Relaxed structures from a DFT study of the aqueous equilibrium [Cu(C2H6O7P2)(H2O)3] + H2O ⇌ [Cu(C2H5O7P2)(H2O)4]⁻ + H⁺; ligand, in any protonation state: 1-hydroxyethane-1,1-diphosphonate

They can include metastable forms and fragments. Learned potentials proposed many of the starting structures.

A dissolved species with 12 outer waters (2 C, 1 Cu, 37 H, 23 O and 2 P atoms, charge -1, doublet), relaxed in B3LYP-D4 in a continuum of water:
65
pbc="F F F"
Cu 0.01 1.64 0.658
O -1.591 -1.853 1.296
P -0.336 -2.335 0.603
O 0.972 -1.759 1.099
O -0.181 -3.918 0.787
C -0.53 -2.096 -1.239
C 0.687 -2.688 -1.951
O -1.69 -2.835 -1.684
P -0.74 -0.304 -1.73
O 0.287 0.487 -0.886
O -0.399 -0.202 -3.215
O -2.159 0.155 -1.416
H 1.593 -2.118 -1.708
H 0.84 -3.734 -1.647
H 0.537 -2.657 -3.038
O 0.245 3.277 1.819
O -1.614 2.455 -0.203
O 1.673 0.792 1.378
O -1.338 0.624 2.241
H -0.888 -4.492 0.377
H -2.51 -2.467 -1.275
H 0.769 3.028 2.618
H 0.82 3.898 1.284
H -1.985 1.682 -0.717
H -2.277 2.635 0.513
H 1.47 -0.186 1.34
H 1.824 1.055 2.314
H -0.902 0.491 3.114
H -1.499 -0.296 1.898
O 2.105 -0.157 -4.226
H 1.176 -0.194 -3.874
H 2.097 0.565 -4.872
O 1.66 2.055 3.815
H 1.08 1.421 4.306
H 2.374 2.311 4.417
O 1.375 -2.036 3.783
H 2.327 -1.947 3.942
H 1.269 -1.972 2.8
O 1.71 4.74 0.167
H 2.189 5.503 0.522
H 2.407 4.147 -0.22
O -3.814 -1.649 -0.297
H -3.198 -1.795 0.456
H -3.403 -0.858 -0.723
O -0.009 0.118 4.616
H 0.495 -0.713 4.396
H -0.469 -0.047 5.452
O -0.464 2.498 -3.872
H -0.447 1.532 -3.669
H -0.529 2.917 -3.001
O 3.61 3.121 -0.919
H 4.319 2.971 -0.276
H 3.341 2.21 -1.219
O -3.279 2.484 1.938
H -2.651 1.772 2.221
H -3.146 3.208 2.568
O -1.997 -5.328 -0.592
H -1.944 -4.564 -1.21
H -1.577 -6.068 -1.058
O -1.926 -2.126 -4.511
H -1.375 -1.364 -4.22
H -2.012 -2.621 -3.675
O 2.881 0.626 -1.658
H 2.78 0.417 -2.613
H 1.956 0.542 -1.319

A dissolved species with 12 outer waters (2 C, 1 Cu, 37 H, 23 O and 2 P atoms, charge -1, doublet), relaxed in B3LYP-D4 in a continuum of water:
65
pbc="F F F"
Cu 0.415 2.609 0.532
O -0.676 -0.956 0.804
P 0.7 -1.323 0.269
O 1.87 -0.694 0.987
O 0.87 -2.909 0.377
C 0.77 -1.008 -1.555
C 2.149 -1.428 -2.07
O -0.194 -1.857 -2.199
P 0.43 0.762 -2.029
O 1.162 1.629 -0.967
O 1.013 0.983 -3.41
O -1.082 1.006 -1.958
H 2.931 -0.761 -1.686
H 2.38 -2.456 -1.759
H 2.16 -1.381 -3.167
O 0.106 4.194 1.791
O -1.067 3.296 -0.638
O 1.875 1.878 1.667
O -1.145 1.44 1.857
H 0.001 -3.431 0.481
H -1.091 -1.585 -1.945
H 0.505 4.061 2.666
H -0.867 4.261 1.946
H -1.29 2.497 -1.198
H -1.851 3.51 -0.091
H 1.947 0.919 1.385
H 1.555 1.831 2.603
H -0.694 1.424 2.727
H -1.027 0.527 1.488
O 3.659 1.586 -3.768
H 2.701 1.358 -3.694
H 3.916 1.71 -2.829
O 0.638 1.389 4.033
H 0.743 1.772 4.916
H 0.88 0.43 4.103
O -1.28 -2.338 3.037
H -2.053 -1.983 3.499
H -1.161 -1.765 2.236
O -3.097 -3.41 -1.114
H -4.02 -3.67 -0.975
H -3.095 -2.422 -1.075
O -2.596 3.725 1.659
H -2.388 2.785 1.863
H -3.43 3.938 2.102
O -0.343 -0.047 -5.564
H -1.247 0.096 -5.214
H 0.218 0.291 -4.825
O 3.897 1.804 -0.955
H 4.105 2.684 -0.609
H 2.911 1.743 -0.912
O 1.285 -1.239 3.72
H 1.557 -1.033 2.796
H 0.395 -1.642 3.62
O -2.863 -0.709 -0.725
H -2.42 -0.04 -1.29
H -2.159 -0.86 -0.049
O -1.326 -4.208 0.825
H -1.55 -3.742 1.655
H -2.013 -3.931 0.166
O 2.32 -3.832 2.673
H 1.881 -3.576 1.837
H 2.118 -3.08 3.26
O -2.698 0.595 -4.114
H -3.233 -0.173 -3.863
H -2.11 0.757 -3.333

A dissolved species with 12 outer waters (2 C, 1 Cu, 39 H, 24 O and 2 P atoms, charge -1, doublet), relaxed in B3LYP-D4 in a continuum of water:
68
pbc="F F F"
Cu 0.853 1.665 0.521
O -1.612 -1.531 0.827
P -0.438 -2.275 0.212
O 0.904 -2.061 0.878
O -0.713 -3.848 0.289
C -0.36 -1.904 -1.61
C 0.822 -2.663 -2.218
O -1.546 -2.402 -2.251
P -0.181 -0.076 -1.915
O 0.92 0.371 -0.923
O 0.291 0.125 -3.349
O -1.506 0.616 -1.606
H 1.775 -2.318 -1.798
H 0.721 -3.74 -2.02
H 0.842 -2.507 -3.305
O 0.978 3.014 2.026
O -0.599 2.767 -0.401
O 1.961 0.322 1.568
O -1.085 0.785 2.077
H -1.612 -4.132 -0.053
H -2.319 -1.807 -2.116
H 1.443 3.834 1.703
H 0.068 3.304 2.256
H -1.119 2.06 -0.885
H -1.195 3.134 0.287
H 1.621 -0.565 1.255
H 1.711 0.356 2.525
H -0.531 0.54 2.845
H -1.312 -0.063 1.622
O 2.598 2.864 -0.636
H 2.478 2.627 -1.586
H 3.371 2.342 -0.321
O 2.243 2.064 -3.277
H 1.511 1.401 -3.359
H 2.087 2.717 -3.974
O -3.066 -4.424 -0.833
H -2.708 -3.939 -1.602
H -3.621 -3.747 -0.381
O 2.337 5.047 0.903
H 2.493 4.403 0.168
H 1.76 5.73 0.53
O -1.782 3.341 2.052
H -1.783 2.358 2.17
H -2.532 3.693 2.553
O 0.859 -2.565 3.551
H 0.948 -2.469 2.567
H 1.512 -3.226 3.823
O -1.982 -2.475 3.481
H -1.961 -2.138 2.561
H -1.033 -2.613 3.675
O 3.469 -0.206 -1.818
H 3.526 0.46 -2.524
H 2.554 -0.072 -1.471
O -4.165 -2.171 0.366
H -4.708 -2.079 1.163
H -3.24 -1.918 0.626
O 4.455 1.044 0.436
H 4.28 0.529 -0.387
H 3.717 0.764 1.017
O -1.431 1.362 -5.038
H -2.151 1.685 -4.477
H -0.815 0.909 -4.407
O 0.861 0.098 4.024
H 1.155 0.427 4.886
H 0.915 -0.889 4.056
O -3.789 -0.732 -2.011
H -4.086 -1.097 -1.151
H -3.058 -0.101 -1.796

A dissolved species with 12 outer waters (2 C, 1 Cu, 39 H, 24 O and 2 P atoms, charge -1, doublet), relaxed in B3LYP-D4 in a continuum of water:
68
pbc="F F F"
Cu 0.727 1.765 0.505
O -0.841 -1.141 0.902
P 0.294 -2.002 0.392
O 1.667 -1.728 0.97
O 0.009 -3.544 0.702
C 0.351 -1.894 -1.459
C 1.56 -2.666 -1.982
O -0.833 -2.526 -1.994
P 0.361 -0.121 -2.041
O 1.238 0.668 -1.034
O 0.968 -0.092 -3.434
O -1.092 0.348 -2.002
H 2.494 -2.182 -1.671
H 1.556 -3.697 -1.597
H 1.534 -2.7 -3.079
O 0.178 2.688 2.196
O -0.971 2.381 -0.371
O 2.089 0.764 1.627
O -1.219 0.501 3.044
H -0.882 -3.89 0.397
H -1.579 -1.91 -1.899
H -0.317 3.53 2.008
H -0.461 2.046 2.598
H -1.166 1.662 -1.041
H -1.722 2.362 0.29
H 2.019 -0.197 1.339
H 1.846 0.742 2.586
H -0.449 0.342 3.631
H -1.062 -0.105 2.277
O 2.07 3.537 -0.076
H 2.035 3.665 -1.037
H 2.973 3.173 0.101
O 3.95 0.263 -1.307
H 2.981 0.37 -1.154
H 4.009 0.199 -2.286
O 3.572 -0.059 -4.056
H 2.597 -0.063 -3.849
H 3.71 0.732 -4.599
O 1.304 0.207 4.194
H 1.696 0.555 5.009
H 1.59 -0.741 4.126
O 2.062 -2.324 3.599
H 1.43 -3.013 3.854
H 1.916 -2.189 2.628
O -0.462 -1.94 -4.93
H -0.757 -2.43 -4.143
H 0.089 -1.23 -4.524
O -0.978 5.039 1.575
H -1.717 5.293 2.15
H -1.384 4.911 0.702
O -3.709 -0.368 -1.597
H -2.78 -0.079 -1.758
H -3.638 -0.996 -0.841
O -3.349 -1.988 0.623
H -3.874 -1.823 1.421
H -2.431 -1.649 0.814
O 4.339 2.156 0.642
H 3.708 1.661 1.205
H 4.401 1.57 -0.149
O -2.947 2.292 1.428
H -3.744 1.927 0.969
H -2.649 1.616 2.061
O -5.069 1.401 -0.049
H -5.425 2.135 -0.572
H -4.599 0.817 -0.7
O -2.328 -4.367 -0.269
H -2.858 -3.609 0.075
H -2.029 -4.055 -1.143
